Relaxed structures from a DFT study of SiH3 adsorbed on Rh(211)

They can include metastable forms and reference structures, such as a clean host or a free molecule. Learned potentials proposed many of the starting structures, and made any amorphous part.

A slab (H3Rh72Si), relaxed in rev-vdW-DF2 with the first 36 atoms held:
76
Lattice="10.4379 0 0 -2.0876 10.227 0 0 0 25" pbc="T T F"
Rh 9.394 0.852 6
Rh 7.307 2.557 6
Rh 5.219 4.261 6
Rh 3.131 5.966 6
Rh 1.044 7.67 6
Rh -1.044 9.375 6
Rh 3.479 0 6.778
Rh 1.392 1.704 6.778
Rh -0.696 3.409 6.778
Rh 7.654 5.114 6.778
Rh 5.567 6.818 6.778
Rh 3.479 8.523 6.778
Rh 5.915 0.852 7.556
Rh 3.827 2.557 7.556
Rh 1.74 4.261 7.556
Rh -0.348 5.966 7.556
Rh 8.002 7.67 7.556
Rh 5.915 9.375 7.556
Rh 0 0 8.334
Rh 8.35 1.704 8.334
Rh 6.263 3.409 8.334
Rh 4.175 5.114 8.334
Rh 2.088 6.818 8.334
Rh 0 8.523 8.334
Rh 2.436 0.852 9.112
Rh 0.348 2.557 9.112
Rh 8.698 4.261 9.112
Rh 6.611 5.966 9.112
Rh 4.523 7.67 9.112
Rh 2.436 9.375 9.112
Rh 6.959 0 9.89
Rh 4.871 1.704 9.89
Rh 2.783 3.409 9.89
Rh 0.696 5.114 9.89
Rh -1.392 6.818 9.89
Rh 6.959 8.523 9.89
Rh 5.22 4.235 10.617
Rh 3.122 5.954 10.636
Rh 1.018 7.666 10.617
Rh 9.384 0.84 10.654
Rh 7.3 2.538 10.653
Rh -1.061 9.365 10.653
Rh 1.371 1.685 11.41
Rh 9.728 3.385 11.41
Rh 7.637 5.092 11.403
Rh 5.54 6.797 11.415
Rh 3.464 8.493 11.414
Rh 1.374 10.206 11.403
Rh 5.922 0.853 12.178
Rh 3.824 2.563 12.198
Rh 1.738 4.259 12.19
Rh -0.341 5.964 12.196
Rh 8.001 7.677 12.177
Rh 5.893 9.348 12.199
Rh 10.431 -0.001 13.044
Rh 8.351 1.698 13.044
Rh 6.276 3.404 13.024
Rh 4.225 5.091 12.976
Rh 2.056 6.864 12.975
Rh -0.008 8.534 13.024
Rh 2.416 0.84 13.698
Rh 0.349 2.559 13.718
Rh 8.691 4.242 13.698
Rh 6.631 5.959 13.702
Rh 2.423 9.394 13.7
Rh 4.481 7.619 13.907
Rh 4.847 1.657 14.442
Rh 9.004 6.786 14.439
Rh 6.939 8.479 14.426
Rh 4.831 10.2 14.425
Rh 2.804 3.414 14.509
Rh 0.697 5.138 14.509
Si 2.993 5.795 14.859
H -0.174 6.236 15.547
H 4.054 7.104 15.473
H 4.05 2.772 15.553

A slab (H3Rh72Si), relaxed in rev-vdW-DF2 with the first 36 atoms held:
76
Lattice="10.4379 0 0 -2.0876 10.227 0 0 0 25" pbc="T T F"
Rh 9.394 0.852 6
Rh 7.307 2.557 6
Rh 5.219 4.261 6
Rh 3.131 5.966 6
Rh 1.044 7.67 6
Rh -1.044 9.375 6
Rh 3.479 0 6.778
Rh 1.392 1.704 6.778
Rh -0.696 3.409 6.778
Rh 7.654 5.114 6.778
Rh 5.567 6.818 6.778
Rh 3.479 8.523 6.778
Rh 5.915 0.852 7.556
Rh 3.827 2.557 7.556
Rh 1.74 4.261 7.556
Rh -0.348 5.966 7.556
Rh 8.002 7.67 7.556
Rh 5.915 9.375 7.556
Rh 0 0 8.334
Rh 8.35 1.704 8.334
Rh 6.263 3.409 8.334
Rh 4.175 5.114 8.334
Rh 2.088 6.818 8.334
Rh 0 8.523 8.334
Rh 2.436 0.852 9.112
Rh 0.348 2.557 9.112
Rh 8.698 4.261 9.112
Rh 6.611 5.966 9.112
Rh 4.523 7.67 9.112
Rh 2.436 9.375 9.112
Rh 6.959 0 9.89
Rh 4.871 1.704 9.89
Rh 2.783 3.409 9.89
Rh 0.696 5.114 9.89
Rh -1.392 6.818 9.89
Rh 6.959 8.523 9.89
Rh 9.386 0.842 10.66
Rh 7.297 2.542 10.658
Rh 5.207 4.245 10.659
Rh 3.12 5.952 10.66
Rh 1.03 7.655 10.659
Rh -1.057 9.362 10.658
Rh 1.376 1.689 11.408
Rh 9.73 3.39 11.408
Rh 7.643 5.084 11.4
Rh 5.555 6.8 11.39
Rh 3.464 8.507 11.39
Rh 1.365 10.21 11.4
Rh 5.907 0.855 12.183
Rh 3.811 2.561 12.198
Rh 1.737 4.258 12.202
Rh -0.34 5.95 12.198
Rh 8.007 7.663 12.183
Rh 5.916 9.376 12.179
Rh 8.345 1.705 13.047
Rh 6.254 3.411 13.037
Rh 4.173 5.125 13.025
Rh 2.1 6.818 13.025
Rh 0.004 8.514 13.037
Rh -2.086 10.222 13.047
Rh 2.441 0.82 13.697
Rh 8.666 4.26 13.697
Rh 6.594 5.962 13.691
Rh 4.518 7.664 13.693
Rh 2.435 9.357 13.691
Rh 0.302 2.5 13.75
Rh 4.864 1.633 14.423
Rh 8.978 6.797 14.423
Rh 6.918 8.482 14.418
Rh 4.839 10.179 14.418
Rh 2.867 3.35 14.507
Rh 0.621 5.184 14.508
Si 0.98 3.331 15.825
H 2.858 3.292 16.151
H 0.567 5.162 16.151
H 0.609 2.876 17.196

A slab (H3Rh72Si), relaxed in rev-vdW-DF2 with the first 36 atoms held:
76
Lattice="10.4379 0 0 -2.0876 10.227 0 0 0 25" pbc="T T F"
Rh 9.394 0.852 6
Rh 7.307 2.557 6
Rh 5.219 4.261 6
Rh 3.131 5.966 6
Rh 1.044 7.67 6
Rh -1.044 9.375 6
Rh 3.479 0 6.778
Rh 1.392 1.704 6.778
Rh -0.696 3.409 6.778
Rh 7.654 5.114 6.778
Rh 5.567 6.818 6.778
Rh 3.479 8.523 6.778
Rh 5.915 0.852 7.556
Rh 3.827 2.557 7.556
Rh 1.74 4.261 7.556
Rh -0.348 5.966 7.556
Rh 8.002 7.67 7.556
Rh 5.915 9.375 7.556
Rh 0 0 8.334
Rh 8.35 1.704 8.334
Rh 6.263 3.409 8.334
Rh 4.175 5.114 8.334
Rh 2.088 6.818 8.334
Rh 0 8.523 8.334
Rh 2.436 0.852 9.112
Rh 0.348 2.557 9.112
Rh 8.698 4.261 9.112
Rh 6.611 5.966 9.112
Rh 4.523 7.67 9.112
Rh 2.436 9.375 9.112
Rh 6.959 0 9.89
Rh 4.871 1.704 9.89
Rh 2.783 3.409 9.89
Rh 0.696 5.114 9.89
Rh -1.392 6.818 9.89
Rh 6.959 8.523 9.89
Rh 5.213 4.24 10.635
Rh 3.12 5.952 10.648
Rh 1.025 7.66 10.635
Rh 9.381 0.836 10.651
Rh 7.296 2.54 10.655
Rh -1.058 9.362 10.655
Rh 1.372 1.683 11.408
Rh 9.725 3.385 11.408
Rh 7.637 5.09 11.399
Rh 5.543 6.791 11.41
Rh 3.457 8.493 11.41
Rh 1.372 10.205 11.399
Rh 5.913 0.855 12.177
Rh 3.826 2.563 12.193
Rh 1.738 4.259 12.178
Rh -0.342 5.966 12.193
Rh 8.005 7.669 12.177
Rh 5.913 9.373 12.178
Rh 8.348 1.702 13.039
Rh 6.262 3.405 13.025
Rh 4.214 5.109 13.039
Rh 2.075 6.855 13.039
Rh -0.004 8.521 13.025
Rh 8.349 10.224 13.039
Rh 2.418 0.819 13.697
Rh 0.339 2.546 13.709
Rh 8.669 4.238 13.697
Rh 6.626 5.959 13.705
Rh 4.525 7.673 13.744
Rh 2.426 9.389 13.705
Rh 4.835 1.659 14.442
Rh 9.009 6.774 14.442
Rh 6.936 8.485 14.415
Rh 4.839 10.197 14.415
Rh 2.757 3.374 14.471
Rh 0.667 5.081 14.471
Si 2.943 5.735 14.969
H 4.031 2.812 15.526
H -0.139 6.217 15.526
H 3.38 6.27 16.304
